Relaxed crystal structures

Sc5Sb4Se (R-3m), relaxed in r2SCAN+rVV10:
{"group": "R-3m", "cell": {"a": 4.083, "c": 50.133}, "sites": [["Se", "3a", 0, 0, 0], ["Sc", "6c", 0, 0, 0.0985], ["Sb", "6c", 0, 0, 0.2008], ["Sc", "6c", 0, 0, 0.3026], ["Sb", "6c", 0, 0, 0.3976], ["Sc", "3b", 0, 0, 0.5]]}

Sc3Sb2S (P-3m1), relaxed in r2SCAN+rVV10:
{"group": "P-3m1", "cell": {"a": 3.965, "c": 9.883}, "sites": [["Sc", "1a", 0, 0, 0], ["Sc", "2d", "1/3", "2/3", 0.3569], ["Sb", "2d", "1/3", "2/3", 0.8219], ["S", "1b", 0, 0, 0.5]]}
